Relaxed structures from a DFT study of interstitial H at the perfect screw dislocation in Ge (Fd-3m)

They can include metastable forms and reference structures, such as a clean host or a free molecule. Learned potentials proposed many of the starting structures, and made any amorphous part.

The defect in the dipole's cell (Ge576H, net moment 1 μB), relaxed in r2SCAN:
577
Lattice="21.2816 -19.7002 2.0054 20.7081 19.7002 -2.014 0 0 16.0607" pbc="T T T"
Ge 30.173 10.256 -1.009
Ge 27.838 9.486 -0.781
Ge 13.868 6.898 -0.652
Ge 13.874 9.357 -0.712
Ge 25.519 6.211 -0.573
Ge 16.189 10.205 -0.577
Ge 23.173 10.293 -0.572
Ge 25.486 13.594 -0.611
Ge 18.553 6.14 -0.488
Ge 20.866 6.987 -0.482
Ge 20.856 9.447 -0.524
Ge 16.188 12.666 -0.541
Ge 23.164 12.754 -0.517
Ge 18.501 13.509 -0.469
Ge 18.586 3.682 -0.344
Ge 18.476 15.968 -0.332
Ge 20.781 16.825 -0.314
Ge 20.714 19.28 -0.059
Ge 16.449 0.379 -0.033
Ge 40.808 0.406 -0.001
Ge 14.191 -0.476 0.05
Ge 5.836 0.468 0.084
Ge 30.065 0.553 0.287
Ge 25.757 -3.673 0.425
Ge 14.117 -2.939 0.373
Ge 5.714 2.915 0.373
Ge 36.07 3.623 0.392
Ge 33.755 2.755 0.513
Ge 28.076 -2.832 0.603
Ge 8.047 3.661 0.632
Ge 11.828 -6.294 0.744
Ge 11.838 -3.876 0.666
Ge 8.048 6.139 0.742
Ge 30.483 -7.035 0.936
Ge 31.35 6.972 0.87
Ge 31.358 9.433 0.945
Ge 30.473 -9.487 0.991
Ge 10.369 9.392 1.043
Ge 9.473 -6.984 1.08
Ge 10.365 6.93 1.111
Ge 28.996 6.28 1.202
Ge 32.786 -6.187 1.253
Ge 28.984 3.858 1.277
Ge 12.701 10.183 1.253
Ge 26.676 10.296 1.278
Ge 26.674 12.763 1.342
Ge 32.793 -3.706 1.362
Ge 7.064 -2.775 1.437
Ge 12.755 2.792 1.408
Ge 15.052 6.104 1.404
Ge 24.353 7.023 1.446
Ge 17.362 9.402 1.446
Ge 24.347 9.482 1.416
Ge 22.041 6.171 1.531
Ge 17.37 6.943 1.493
Ge 19.678 10.246 1.484
Ge 19.667 12.705 1.532
Ge 15.016 13.48 1.458
Ge 21.979 13.553 1.515
Ge 4.748 -3.639 1.56
Ge 35.118 -2.943 1.603
Ge 26.706 2.917 1.561
Ge 15.071 3.642 1.553
Ge 10.755 -0.569 1.673
Ge 19.759 2.858 1.699
Ge 22.064 3.71 1.669
Ge 21.947 16.009 1.662
Ge 34.985 -0.493 1.879
Ge 26.634 0.447 1.872
Ge 17.543 -0.454 2.035
Ge 24.376 -0.402 1.984
Ge 2.289 0.439 1.985
Ge 12.973 0.366 1.966
Ge 19.843 0.404 1.978
Ge 37.302 0.375 1.984
Ge 6.973 -0.343 2.114
Ge 20.038 -16.84 2.27
Ge 22.344 -15.986 2.294
Ge 22.237 -3.702 2.308
Ge 17.596 -2.911 2.279
Ge 37.255 2.824 2.348
Ge 22.32 -13.528 2.433
Ge 19.955 -7.003 2.442
Ge 15.288 -3.756 2.383
Ge 24.542 -2.847 2.355
Ge 4.544 3.737 2.387
Ge 17.655 -12.766 2.473
Ge 24.635 -12.69 2.514
Ge 17.647 -10.305 2.527
Ge 19.965 -9.463 2.485
Ge 15.302 -6.213 2.523
Ge 22.269 -6.16 2.456
Ge 15.334 -13.608 2.563
Ge 24.634 -10.23 2.551
Ge 26.959 -6.931 2.638
Ge 10.626 -2.893 2.612
Ge 32.546 3.641 2.649
Ge 12.985 -9.496 2.731
Ge 26.951 -9.389 2.698
Ge 12.989 -7.046 2.739
Ge 29.32 -3.668 2.736
Ge 29.298 -6.143 2.849
Ge 9.202 3.001 2.765
Ge 32.544 6.111 2.796
Ge 30.093 0.594 2.927
Ge 9.103 0.592 3.048
Ge 30.175 10.269 3.01
Ge 8.299 -6.128 3.159
Ge 30.194 3.006 3.2
Ge 11.555 6.097 3.184
Ge 33.987 -7.063 3.257
Ge 8.316 -3.654 3.28
Ge 11.555 3.63 3.322
Ge 27.843 7.027 3.272
Ge 13.868 9.392 3.312
Ge 27.844 9.486 3.263
Ge 31.628 -2.901 3.382
Ge 25.522 6.207 3.444
Ge 13.875 6.926 3.372
Ge 16.191 10.212 3.44
Ge 23.167 10.291 3.436
Ge 25.482 13.582 3.391
Ge 18.545 6.132 3.523
Ge 20.861 6.979 3.527
Ge 20.853 9.439 3.487
Ge 16.182 12.671 3.476
Ge 23.162 12.748 3.491
Ge 18.495 13.517 3.549
Ge 36.286 -3.761 3.606
Ge 3.543 -2.835 3.629
Ge 16.263 2.816 3.618
Ge 25.538 3.747 3.562
Ge 38.591 -2.912 3.7
Ge 23.235 2.896 3.698
Ge 18.573 3.672 3.666
Ge 18.469 15.977 3.69
Ge 20.774 16.829 3.708
Ge 27.961 -0.349 3.837
Ge 38.534 -0.453 3.935
Ge 3.377 -0.392 3.982
Ge 21.006 -0.421 4.017
Ge 16.31 0.37 3.987
Ge 23.289 0.441 3.98
Ge 33.967 0.371 4.011
Ge 40.835 0.403 3.987
Ge 20.691 19.282 3.987
Ge 13.991 -0.493 4.1
Ge 5.636 0.457 4.065
Ge 23.521 -16.809 4.273
Ge 18.861 -16.028 4.313
Ge 18.765 -3.732 4.304
Ge 21.07 -2.876 4.282
Ge 31.752 -0.57 4.3
Ge 18.791 -6.19 4.442
Ge 25.748 -3.643 4.431
Ge 14.115 -2.94 4.388
Ge 5.712 2.919 4.39
Ge 36.068 3.647 4.42
Ge 18.832 -13.567 4.458
Ge 25.808 -13.506 4.524
Ge 21.149 -12.722 4.451
Ge 21.141 -10.261 4.495
Ge 23.461 -9.42 4.542
Ge 16.476 -7.03 4.518
Ge 23.454 -6.957 4.491
Ge 14.165 -12.786 4.619
Ge 16.48 -9.489 4.55
Ge 25.775 -6.112 4.594
Ge 11.781 -3.688 4.642
Ge 28.062 -2.776 4.574
Ge 33.75 2.802 4.56
Ge 28.13 -12.694 4.702
Ge 14.164 -10.331 4.688
Ge 28.132 -10.236 4.721
Ge 11.782 -6.166 4.745
Ge 7.992 3.854 4.686
Ge 8.003 6.273 4.769
Ge 30.467 -6.991 4.927
Ge 31.358 6.957 4.873
Ge 30.46 -9.455 4.987
Ge 10.368 9.415 5.041
Ge 31.357 9.423 4.954
Ge 9.467 -6.965 5.106
Ge 10.359 6.955 5.109
Ge 32.823 -6.301 5.247
Ge 29.041 6.164 5.228
Ge 32.831 -3.88 5.33
Ge 29.038 3.687 5.326
Ge 12.694 10.206 5.295
Ge 26.658 10.323 5.29
Ge 7.074 -2.816 5.417
Ge 15.052 6.087 5.417
Ge 24.339 7.034 5.447
Ge 24.34 9.489 5.424
Ge 26.658 12.777 5.361
Ge 12.767 2.752 5.455
Ge 22.032 6.177 5.544
Ge 17.37 6.936 5.509
Ge 17.364 9.398 5.46
Ge 19.682 10.244 5.497
Ge 19.673 12.705 5.542
Ge 15.013 13.483 5.48
Ge 21.988 13.554 5.528
Ge 4.755 -3.659 5.56
Ge 35.11 -2.94 5.612
Ge 26.706 2.936 5.576
Ge 15.081 3.62 5.572
Ge 9.072 0.547 5.689
Ge 19.751 2.861 5.707
Ge 22.056 3.717 5.678
Ge 21.96 16.014 5.673
Ge 35.184 -0.475 5.926
Ge 26.829 0.487 5.86
Ge 17.536 -0.457 5.999
Ge 6.856 -0.389 5.978
Ge 24.515 -0.386 5.994
Ge 19.817 0.405 5.963
Ge 37.442 0.377 6.006
Ge 12.857 0.321 6.131
Ge 2.285 0.436 6.054
Ge 20.046 -16.843 6.279
Ge 22.352 -15.995 6.304
Ge 22.249 -3.688 6.327
Ge 17.591 -2.911 6.286
Ge 22.327 -13.535 6.446
Ge 15.286 -3.761 6.402
Ge 24.56 -2.834 6.377
Ge 37.28 2.822 6.352
Ge 4.54 3.736 6.399
Ge 17.658 -12.754 6.491
Ge 24.642 -12.694 6.528
Ge 17.652 -10.294 6.543
Ge 19.97 -9.453 6.503
Ge 19.962 -6.994 6.461
Ge 15.303 -6.218 6.529
Ge 22.278 -6.148 6.473
Ge 15.34 -13.593 6.59
Ge 24.634 -10.235 6.565
Ge 26.954 -6.955 6.642
Ge 9.203 2.869 6.631
Ge 12.98 -9.493 6.714
Ge 26.961 -9.422 6.704
Ge 12.98 -7.034 6.702
Ge 29.264 -3.652 6.733
Ge 32.514 3.647 6.693
Ge 10.628 -3.022 6.776
Ge 32.527 6.121 6.82
Ge 29.274 -6.13 6.857
Ge 31.722 -0.611 6.939
Ge 30.175 10.26 7.019
Ge 10.727 -0.614 7.062
Ge 8.279 -6.123 7.184
Ge 11.531 6.099 7.186
Ge 27.835 7.045 7.235
Ge 27.839 9.493 7.247
Ge 33.974 -7.035 7.319
Ge 8.277 -3.655 7.328
Ge 31.621 -3.021 7.251
Ge 11.514 3.627 7.301
Ge 13.873 9.358 7.316
Ge 30.199 2.902 7.351
Ge 25.513 6.236 7.438
Ge 13.868 6.899 7.377
Ge 25.487 13.594 7.419
Ge 18.554 6.14 7.542
Ge 20.868 6.987 7.547
Ge 20.858 9.447 7.506
Ge 16.189 10.205 7.452
Ge 23.174 10.293 7.455
Ge 16.186 12.666 7.489
Ge 23.166 12.753 7.512
Ge 36.275 -3.759 7.615
Ge 3.566 -2.84 7.634
Ge 16.283 2.825 7.645
Ge 25.514 3.792 7.554
Ge 18.501 13.509 7.561
Ge 38.579 -2.91 7.726
Ge 23.225 2.901 7.702
Ge 18.587 3.682 7.685
Ge 18.476 15.967 7.697
Ge 20.781 16.824 7.717
Ge 33.848 0.329 7.876
Ge 23.274 0.438 7.941
Ge 38.525 -0.456 8.005
Ge 3.518 -0.392 8.005
Ge 20.976 -0.419 8.003
Ge 27.845 -0.369 7.996
Ge 16.45 0.379 7.996
Ge 40.808 0.404 8.032
Ge 20.715 19.279 7.973
Ge 14.193 -0.477 8.081
Ge 5.837 0.47 8.114
Ge 23.513 -16.807 8.3
Ge 18.874 -16.02 8.323
Ge 18.762 -3.725 8.317
Ge 21.069 -2.872 8.296
Ge 30.061 0.579 8.275
Ge 25.754 -3.665 8.444
Ge 14.119 -2.939 8.404
Ge 5.714 2.917 8.403
Ge 36.078 3.63 8.419
Ge 18.841 -13.563 8.469
Ge 25.809 -13.507 8.547
Ge 21.154 -12.721 8.461
Ge 21.145 -10.262 8.507
Ge 16.469 -7.028 8.534
Ge 23.454 -6.962 8.506
Ge 18.784 -6.185 8.456
Ge 33.765 2.768 8.54
Ge 14.151 -12.769 8.638
Ge 16.475 -9.487 8.566
Ge 23.461 -9.422 8.555
Ge 25.774 -6.129 8.606
Ge 28.055 -2.789 8.643
Ge 14.148 -10.302 8.701
Ge 11.839 -3.874 8.696
Ge 8.048 3.664 8.661
Ge 28.123 -12.674 8.768
Ge 28.128 -10.221 8.765
Ge 11.829 -6.293 8.774
Ge 8.047 6.142 8.768
Ge 30.465 -6.993 8.924
Ge 31.356 6.984 8.898
Ge 30.468 -9.457 8.997
Ge 31.362 9.443 8.974
Ge 9.474 -6.981 9.109
Ge 10.363 6.94 9.131
Ge 10.364 9.405 9.056
Ge 29 6.3 9.229
Ge 32.773 -6.171 9.277
Ge 28.991 3.883 9.3
Ge 12.697 10.187 9.278
Ge 26.677 10.297 9.309
Ge 32.771 -3.688 9.383
Ge 12.755 2.794 9.437
Ge 15.052 6.105 9.433
Ge 24.348 9.484 9.445
Ge 26.675 12.764 9.373
Ge 7.065 -2.774 9.466
Ge 17.371 6.943 9.523
Ge 24.354 7.027 9.472
Ge 17.362 9.402 9.476
Ge 19.679 10.246 9.514
Ge 15.011 13.482 9.485
Ge 21.981 13.55 9.546
Ge 4.75 -3.639 9.59
Ge 35.103 -2.938 9.63
Ge 26.682 3.016 9.555
Ge 15.072 3.643 9.582
Ge 22.041 6.175 9.561
Ge 19.668 12.704 9.561
Ge 10.756 -0.568 9.703
Ge 19.761 2.861 9.728
Ge 22.065 3.715 9.698
Ge 21.948 16.006 9.692
Ge 26.569 0.581 9.817
Ge 34.975 -0.489 9.91
Ge 24.366 -0.391 10.014
Ge 2.289 0.438 10.016
Ge 12.974 0.367 9.996
Ge 19.842 0.407 10.008
Ge 37.295 0.375 10.015
Ge 17.542 -0.452 10.066
Ge 6.974 -0.341 10.144
Ge 20.037 -16.841 10.3
Ge 22.343 -15.988 10.324
Ge 22.248 -3.693 10.345
Ge 17.599 -2.909 10.309
Ge 15.291 -3.754 10.414
Ge 24.561 -2.845 10.386
Ge 37.253 2.824 10.378
Ge 4.543 3.735 10.417
Ge 22.318 -13.53 10.463
Ge 17.659 -12.762 10.502
Ge 24.633 -12.693 10.543
Ge 19.968 -9.46 10.514
Ge 19.959 -6.999 10.471
Ge 22.274 -6.155 10.487
Ge 15.338 -13.601 10.592
Ge 17.65 -10.3 10.556
Ge 24.631 -10.234 10.58
Ge 15.305 -6.21 10.553
Ge 10.627 -2.893 10.642
Ge 26.949 -9.396 10.726
Ge 26.953 -6.939 10.664
Ge 32.572 3.678 10.669
Ge 12.989 -9.49 10.761
Ge 12.992 -7.041 10.768
Ge 29.331 -3.704 10.752
Ge 9.201 3.003 10.795
Ge 32.56 6.139 10.826
Ge 29.297 -6.168 10.875
Ge 30.161 0.666 10.897
Ge 30.177 10.272 11.041
Ge 9.104 0.593 11.078
Ge 8.3 -6.127 11.189
Ge 30.225 3.062 11.221
Ge 11.551 6.105 11.21
Ge 33.981 -7.058 11.279
Ge 8.316 -3.653 11.31
Ge 11.554 3.636 11.349
Ge 27.846 7.03 11.305
Ge 13.865 9.394 11.339
Ge 27.846 9.489 11.295
Ge 31.618 -2.901 11.421
Ge 13.873 6.928 11.4
Ge 25.483 13.581 11.422
Ge 25.519 6.223 11.478
Ge 20.853 9.439 11.518
Ge 16.189 10.213 11.468
Ge 23.17 10.285 11.47
Ge 16.18 12.672 11.503
Ge 23.163 12.743 11.524
Ge 36.283 -3.759 11.629
Ge 16.264 2.818 11.649
Ge 25.534 3.769 11.597
Ge 18.546 6.132 11.554
Ge 20.862 6.98 11.559
Ge 18.495 13.517 11.577
Ge 38.589 -2.912 11.728
Ge 3.544 -2.837 11.659
Ge 23.235 2.905 11.728
Ge 18.575 3.672 11.696
Ge 18.469 15.977 11.717
Ge 20.774 16.827 11.737
Ge 27.933 0.081 11.759
Ge 38.53 -0.454 11.965
Ge 3.378 -0.394 12.013
Ge 21.004 -0.418 12.048
Ge 16.31 0.371 12.018
Ge 23.284 0.45 12.01
Ge 33.942 0.369 12.041
Ge 40.832 0.401 12.018
Ge 20.691 19.28 12.016
Ge 13.992 -0.491 12.13
Ge 5.636 0.456 12.095
Ge 23.519 -16.81 12.304
Ge 18.858 -16.031 12.343
Ge 18.769 -3.729 12.334
Ge 21.074 -2.872 12.315
H 28.127 -1.549 12.281
Ge 31.72 -0.572 12.344
Ge 14.115 -2.938 12.418
Ge 5.712 2.918 12.421
Ge 18.828 -13.572 12.488
Ge 21.144 -12.731 12.481
Ge 21.133 -10.273 12.525
Ge 16.481 -7.024 12.548
Ge 23.436 -6.985 12.523
Ge 18.795 -6.186 12.472
Ge 25.715 -3.706 12.479
Ge 36.065 3.645 12.45
Ge 25.806 -13.509 12.554
Ge 14.178 -12.77 12.649
Ge 16.486 -9.482 12.58
Ge 23.45 -9.441 12.573
Ge 25.756 -6.163 12.63
Ge 33.745 2.804 12.587
Ge 28.129 -12.697 12.732
Ge 14.172 -10.319 12.719
Ge 11.781 -3.686 12.673
Ge 7.991 3.853 12.718
Ge 28.131 -10.241 12.751
Ge 11.784 -6.165 12.776
Ge 28.105 -3.17 12.75
Ge 8.002 6.272 12.801
Ge 31.362 6.961 12.905
Ge 30.464 -9.471 13.016
Ge 30.473 -7.014 12.957
Ge 31.358 9.426 12.986
Ge 9.468 -6.963 13.137
Ge 10.359 6.953 13.142
Ge 10.369 9.411 13.079
Ge 32.824 -6.307 13.277
Ge 29.044 6.163 13.262
Ge 12.695 10.203 13.326
Ge 26.659 10.32 13.323
Ge 32.846 -3.885 13.353
Ge 7.074 -2.817 13.448
Ge 29.049 3.684 13.362
Ge 15.05 6.088 13.446
Ge 26.657 12.775 13.393
Ge 12.765 2.756 13.486
Ge 17.369 6.937 13.54
Ge 24.344 7.025 13.494
Ge 17.362 9.399 13.49
Ge 24.342 9.482 13.463
Ge 19.681 10.244 13.528
Ge 15.016 13.483 13.51
Ge 4.755 -3.66 13.591
Ge 35.117 -2.939 13.641
Ge 26.707 2.961 13.615
Ge 15.08 3.621 13.602
Ge 22.032 6.178 13.577
Ge 19.672 12.705 13.572
Ge 21.988 13.553 13.558
Ge 9.072 0.547 13.719
Ge 19.752 2.861 13.74
Ge 22.056 3.719 13.712
Ge 21.959 16.012 13.703
Ge 26.816 0.517 13.92
Ge 17.536 -0.456 14.031
Ge 35.175 -0.474 13.951
Ge 6.856 -0.39 14.009
Ge 24.512 -0.391 14.015
Ge 19.818 0.406 13.997
Ge 37.435 0.377 14.034
Ge 2.285 0.434 14.084
Ge 12.856 0.323 14.16
Ge 20.043 -16.846 14.31
Ge 22.349 -15.999 14.335
Ge 17.59 -2.91 14.315
Ge 15.285 -3.76 14.432
Ge 22.248 -3.689 14.359
Ge 24.563 -2.84 14.421
Ge 37.275 2.821 14.384
Ge 4.539 3.733 14.431
Ge 22.323 -13.541 14.476
Ge 17.658 -12.756 14.522
Ge 19.969 -9.456 14.534
Ge 19.961 -6.996 14.492
Ge 22.277 -6.152 14.505
Ge 15.339 -13.593 14.621
Ge 24.638 -12.704 14.56
Ge 17.651 -10.295 14.574
Ge 24.627 -10.249 14.597
Ge 15.304 -6.217 14.56
Ge 12.982 -9.492 14.746
Ge 26.955 -9.445 14.738
Ge 12.981 -7.033 14.733
Ge 26.946 -6.985 14.685
Ge 9.202 2.869 14.662
Ge 32.508 3.638 14.726
Ge 10.628 -3.022 14.806
Ge 29.292 -6.246 14.932
Ge 29.331 -3.806 14.856
Ge 32.524 6.114 14.852
Ge 31.709 -0.629 14.99
Ge 10.727 -0.614 15.092
Ge 8.279 -6.124 15.216
Ge 11.53 6.099 15.22
Ge 33.98 -7.04 15.348
Ge 31.656 -3.046 15.29
Ge 11.513 3.627 15.334
Ge 27.835 7.036 15.271
Ge 8.277 -3.656 15.359
Ge 30.198 2.877 15.392
Ge 36.282 -3.76 15.644
Ge 25.526 3.756 15.625
Ge 3.565 -2.84 15.665
Ge 16.282 2.825 15.676
Ge 23.225 2.894 15.735
Ge 38.584 -2.909 15.755
Ge 33.844 0.316 15.909
Ge 38.526 -0.456 16.031
Ge 3.517 -0.393 16.035
Ge 20.982 -0.422 16.034
Ge 27.867 -0.411 16.02
Ge 23.284 0.434 15.976
Ge 23.512 -16.809 16.33
Ge 18.756 -3.727 16.346
Ge 21.062 -2.877 16.325
Ge 18.871 -16.022 16.354
Ge 18.839 -13.565 16.501
Ge 21.153 -12.723 16.492
Ge 21.142 -10.265 16.539
Ge 23.45 -6.967 16.538
Ge 18.782 -6.187 16.487
Ge 25.808 -13.511 16.58
Ge 16.474 -9.49 16.598
Ge 23.46 -9.427 16.586
Ge 16.466 -7.03 16.565
Ge 25.771 -6.137 16.641
Ge 14.148 -12.774 16.669
Ge 14.146 -10.305 16.733
Ge 28.122 -12.681 16.802
Ge 28.128 -10.23 16.803
